Relaxed surfaces of Ta2SmTbNd4N8 (C2)

Miller indices refer to the conventional cell with roughly a = 12.1 Å, b = 6.9 Å, c = 5.9 Å, beta = 109.1°. A slab's termination, or an adsorbate's site, needn't be the most stable one. Unless it was free, the lattice is the bulk crystal's, which may come from another functional.

A (20-1) slab with H added as an adsorbate (1 H, 16 N, 8 Nd, 2 Sm, 4 Ta and 2 Tb atoms), relaxed in RPBE with the first 16 atoms held:
33
Lattice="6.9669 0 0 -3.4834 7.0042 0 0 0 23.3802" pbc="T T F"
N 4.114 3.863 6.639
Nd 2.63 1.856 6.716
N 1.115 6.798 6.691
Nd -0.818 1.697 6.84
N 1.062 3.783 6.78
Tb -0.924 5.328 6.799
Ta 2.529 5.222 6.999
N -2.644 6.992 7.06
N 2.728 5.368 8.958
Ta 0.974 0 9.211
Sm 4.405 0 9.211
N 2.4 1.537 9.22
Nd 4.321 3.489 9.157
N -1.083 5.467 9.202
Nd 0.838 3.515 9.265
N -0.756 1.637 9.464
N 0.781 0.112 11.596
Nd 2.681 5.218 11.59
Ta 5.99 1.647 11.718
Tb 2.623 1.674 11.67
Nd -0.874 5.251 11.69
N 4.541 0.157 11.809
N 4.526 3.22 11.775
N 0.838 3.363 11.837
N -0.735 1.802 13.763
Ta 0.937 3.442 13.783
N 2.422 4.874 14.003
N 2.362 1.879 14.127
Sm 4.394 3.375 14.153
N -0.586 4.878 14.187
Nd 0.802 0.075 14.275
Nd 0.972 6.746 14.376
H 6.14 0.015 15.98

A (20-1) slab with H added as an adsorbate (1 H, 16 N, 8 Nd, 2 Sm, 4 Ta and 2 Tb atoms), relaxed in RPBE with the first 16 atoms held:
33
Lattice="6.9669 0 0 -3.4834 7.0042 0 0 0 23.3802" pbc="T T F"
N 2.359 1.877 6.743
N -0.614 4.856 6.658
Nd 0.861 6.832 6.718
Sm 4.396 3.373 6.758
N 2.406 4.915 6.782
Nd -2.655 6.995 6.859
Ta 0.943 3.461 7.018
N -0.799 1.713 7.071
N 0.779 3.322 8.969
N 4.547 0.175 9.195
Tb 2.552 1.694 9.216
Ta 5.993 1.694 9.216
N 4.547 3.214 9.237
Nd -0.837 5.207 9.169
Nd 2.647 5.185 9.263
N 0.779 0.067 9.464
N -0.744 1.58 11.607
Nd 0.807 3.485 11.595
Sm 4.345 0.018 11.673
Ta 0.966 0.069 11.729
Nd 4.352 3.445 11.707
N 2.407 1.556 11.781
N -1.067 5.459 11.794
N 2.657 5.316 11.865
Ta 2.526 5.236 13.815
N -2.71 6.911 13.78
N 1.044 3.821 14.019
Tb -0.933 5.327 14.102
N 4.078 3.835 14.21
N 1.107 6.804 14.176
Nd -0.787 1.618 14.306
Nd 2.521 1.936 14.395
H 0.847 1.681 15.996

A (20-1) slab with H added as an adsorbate (1 H, 16 N, 8 Nd, 2 Sm, 4 Ta and 2 Tb atoms), relaxed in RPBE with the first 16 atoms held:
33
Lattice="6.9669 0 0 -3.4834 7.0042 0 0 0 23.3802" pbc="T T F"
N 4.114 3.863 6.639
Nd 2.63 1.856 6.716
N 1.115 6.798 6.691
Nd -0.818 1.697 6.84
N 1.062 3.783 6.78
Tb -0.924 5.328 6.799
Ta 2.529 5.222 6.999
N -2.644 6.992 7.06
N 2.728 5.368 8.958
Ta 0.974 0 9.211
Sm 4.405 0 9.211
N 2.4 1.537 9.22
Nd 4.321 3.489 9.157
N -1.083 5.467 9.202
Nd 0.838 3.515 9.265
N -0.756 1.637 9.464
N 0.797 0.097 11.589
Nd 2.681 5.212 11.594
Tb 2.612 1.696 11.671
Ta 5.938 1.687 11.734
Nd -0.862 5.23 11.694
N 4.525 0.168 11.786
N 4.527 3.212 11.777
N 0.843 3.394 11.847
N -0.728 1.755 13.746
Ta 0.965 3.483 13.799
N 2.318 1.906 14.04
Nd 0.834 0.035 14.07
N 2.43 4.935 14.087
N -0.612 4.875 14.189
Sm 4.408 3.285 14.337
Nd 0.875 6.842 14.341
H 4.497 1.558 15.937

A (20-1) slab with H added as an adsorbate (1 H, 16 N, 8 Nd, 2 Sm, 4 Ta and 2 Tb atoms), relaxed in RPBE with the first 16 atoms held:
33
Lattice="6.9669 0 0 -3.4834 7.0042 0 0 0 23.3802" pbc="T T F"
N 4.114 3.863 6.639
Nd 2.63 1.856 6.716
N 1.115 6.798 6.691
Nd -0.818 1.697 6.84
N 1.062 3.783 6.78
Tb -0.924 5.328 6.799
Ta 2.529 5.222 6.999
N -2.644 6.992 7.06
N 2.728 5.368 8.958
Ta 0.974 0 9.211
Sm 4.405 0 9.211
N 2.4 1.537 9.22
Nd 4.321 3.489 9.157
N -1.083 5.467 9.202
Nd 0.838 3.515 9.265
N -0.756 1.637 9.464
N 0.794 0.102 11.613
Nd 2.676 5.203 11.594
Tb 2.588 1.723 11.679
Ta 5.996 1.717 11.743
Nd -0.832 5.211 11.682
N 4.523 0.153 11.754
N 4.534 3.24 11.788
N 0.789 3.324 11.903
N 6.1 1.665 13.784
Ta 0.995 3.577 13.995
Nd 0.855 0.085 14.095
N 2.509 1.829 14.072
N -0.583 4.948 14.139
N 2.438 4.954 14.139
Sm 4.431 3.394 14.189
Nd 0.854 6.914 14.187
H 0.627 3.005 15.744

A (20-1) slab with O added as an adsorbate (16 N, 8 Nd, 1 O, 2 Sm, 4 Ta and 2 Tb atoms), relaxed in RPBE with the first 16 atoms held:
33
Lattice="6.9669 0 0 -3.4834 7.0042 0 0 0 23.3802" pbc="T T F"
N 4.114 3.863 6.639
Nd 2.63 1.856 6.716
N 1.115 6.798 6.691
Nd -0.818 1.697 6.84
N 1.062 3.783 6.78
Tb -0.924 5.328 6.799
Ta 2.529 5.222 6.999
N -2.644 6.992 7.06
N 2.728 5.368 8.958
Ta 0.974 0 9.211
Sm 4.405 0 9.211
N 2.4 1.537 9.22
Nd 4.321 3.489 9.157
N -1.083 5.467 9.202
Nd 0.838 3.515 9.265
N -0.756 1.637 9.464
N 0.77 0.104 11.469
Nd 2.687 5.235 11.611
Ta 5.977 1.62 11.734
Tb 2.598 1.656 11.696
Nd -0.858 5.255 11.729
N 4.526 0.154 11.774
N 4.53 3.212 11.779
N 0.852 3.369 11.846
N -0.732 1.753 13.722
Ta 0.969 3.438 13.801
N 2.442 4.845 13.975
N 2.352 1.887 14.177
Sm 4.414 3.341 14.178
N -0.569 4.805 14.232
Nd 0.733 0.068 14.608
Nd 0.985 6.742 14.57
O 6.076 0.004 16.046

A (20-1) slab with O added as an adsorbate (16 N, 8 Nd, 1 O, 2 Sm, 4 Ta and 2 Tb atoms), relaxed in RPBE with the first 16 atoms held:
33
Lattice="6.9669 0 0 -3.4834 7.0042 0 0 0 23.3802" pbc="T T F"
N 2.359 1.877 6.743
N -0.614 4.856 6.658
Nd 0.861 6.832 6.718
Sm 4.396 3.373 6.758
N 2.406 4.915 6.782
Nd -2.655 6.995 6.859
Ta 0.943 3.461 7.018
N -0.799 1.713 7.071
N 0.779 3.322 8.969
N 4.547 0.175 9.195
Tb 2.552 1.694 9.216
Ta 5.993 1.694 9.216
N 4.547 3.214 9.237
Nd -0.837 5.207 9.169
Nd 2.647 5.185 9.263
N 0.779 0.067 9.464
N -0.731 1.589 11.459
Nd 0.799 3.469 11.614
Sm 4.369 0.038 11.705
Ta 0.979 0.098 11.74
N 2.422 1.562 11.734
Nd 4.334 3.448 11.743
N -1.068 5.469 11.801
N 2.643 5.312 11.879
N -2.701 6.977 13.74
Ta 2.487 5.235 13.839
N 1.024 3.845 13.996
Tb -0.958 5.354 14.125
N 1.121 6.797 14.231
N 4.063 3.91 14.258
Nd 2.515 1.931 14.609
Nd -0.709 1.618 14.658
O 0.916 1.693 16.088

A (20-1) slab with O added as an adsorbate (16 N, 8 Nd, 1 O, 2 Sm, 4 Ta and 2 Tb atoms), relaxed in RPBE with the first 16 atoms held:
33
Lattice="6.9669 0 0 -3.4834 7.0042 0 0 0 23.3802" pbc="T T F"
N 2.359 1.877 6.743
N -0.614 4.856 6.658
Nd 0.861 6.832 6.718
Sm 4.396 3.373 6.758
N 2.406 4.915 6.782
Nd -2.655 6.995 6.859
Ta 0.943 3.461 7.018
N -0.799 1.713 7.071
N 0.779 3.322 8.969
N 4.547 0.175 9.195
Tb 2.552 1.694 9.216
Ta 5.993 1.694 9.216
N 4.547 3.214 9.237
Nd -0.837 5.207 9.169
Nd 2.647 5.185 9.263
N 0.779 0.067 9.464
N -0.734 1.627 11.348
Nd 0.798 3.517 11.619
Sm 4.417 0.044 11.722
N 2.407 1.59 11.725
Nd 4.37 3.485 11.708
Ta -2.584 7 11.68
N -1.055 5.464 11.83
N 2.766 5.412 11.929
N 0.71 0.094 13.778
N 4.15 0.181 14.111
Nd 2.43 1.826 14.111
N 1.084 3.949 14.104
Ta 2.694 5.138 14.106
Tb -0.864 5.333 14.135
N 4.127 3.816 14.225
Nd 5.949 1.093 15.087
O 2.682 6.031 15.847

A (20-1) slab (16 N, 8 Nd, 2 Sm, 4 Ta and 2 Tb atoms), relaxed in RPBE with the first 16 atoms held:
32
Lattice="6.9669 0 0 -3.4834 7.0042 0 0 0 23.3802" pbc="T T F"
N 2.359 1.877 6.743
N -0.614 4.856 6.658
Nd 0.861 6.832 6.718
Sm 4.396 3.373 6.758
N 2.406 4.915 6.782
Nd -2.655 6.995 6.859
Ta 0.943 3.461 7.018
N -0.799 1.713 7.071
N 0.779 3.322 8.969
N 4.547 0.175 9.195
Tb 2.552 1.694 9.216
Ta 5.993 1.694 9.216
N 4.547 3.214 9.237
Nd -0.837 5.207 9.169
Nd 2.647 5.185 9.263
N 0.779 0.067 9.464
N -0.741 1.589 11.598
Nd 0.807 3.498 11.59
Ta 0.973 0.043 11.707
Sm 4.35 0.013 11.658
N 2.408 1.561 11.74
Nd 4.345 3.448 11.69
N -1.07 5.462 11.797
N 2.676 5.328 11.878
Ta 2.522 5.219 13.838
N -2.678 6.958 13.837
Nd 6.134 1.663 14.088
N 1.049 3.769 14.077
Tb -0.935 5.318 14.107
Nd 2.612 1.879 14.206
N 4.094 3.847 14.218
N 1.105 6.78 14.176
